Relaxed crystal structures

HgReO4 (P-1), relaxed in r2SCAN:
{"group": "P-1", "cell": {"a": 5.215, "b": 5.724, "c": 7.94, "alpha": 66.96, "beta": 76.51, "gamma": 90.4}, "sites": [["Hg", "2i", 0.7904, 1.0047, 0.1179], ["Re", "2i", 0.7384, 0.6632, 0.6915], ["O", "2i", 0.7898, 0.6993, 0.4601], ["O", "2i", 0.5551, 0.3739, 0.8431], ["O", "2i", 0.5801, 0.9194, 0.7199], ["O", "2i", 0.0399, 0.669, 0.7435]]}

Hg2Si2O5 (C2), relaxed in r2SCAN:
{"group": "C2", "cell": {"a": 9.201, "b": 4.926, "c": 6.63, "beta": 89.02}, "sites": [["Hg", "4c", 0.3732, 0, 0.4345], ["Si", "4c", 0.1648, 0.1014, 0.0812], ["O", "2a", 0, 0.1225, 0], ["O", "4c", 0.2408, 0.4, 0.0654], ["O", "4c", 0.1654, 0.0045, 0.3132]]}

SrNb2O6 (C2/m), relaxed in PBEsol:
{"group": "C2/m", "cell": {"a": 9.961, "b": 3.858, "c": 7.508, "beta": 114.91}, "sites": [["Sr", "2a", 0, 0, 0], ["Nb", "4i", 0.8226, 0, 0.3799], ["O", "4i", 0.985, 0, 0.3222], ["O", "4i", 0.6718, 0, 0.1368], ["O", "4i", 0.3001, 0, 0.4347]]}

HgNb2O6 (C2/m), relaxed in r2SCAN:
{"group": "C2/m", "cell": {"a": 10.091, "b": 3.851, "c": 6.836, "beta": 112.44}, "sites": [["Hg", "2a", 0, 0, 0], ["Nb", "4i", 0.8201, 0, 0.3647], ["O", "4i", 0.9875, 0, 0.305], ["O", "4i", 0.6773, 0, 0.1134], ["O", "4i", 0.3035, 0, 0.4346]]}
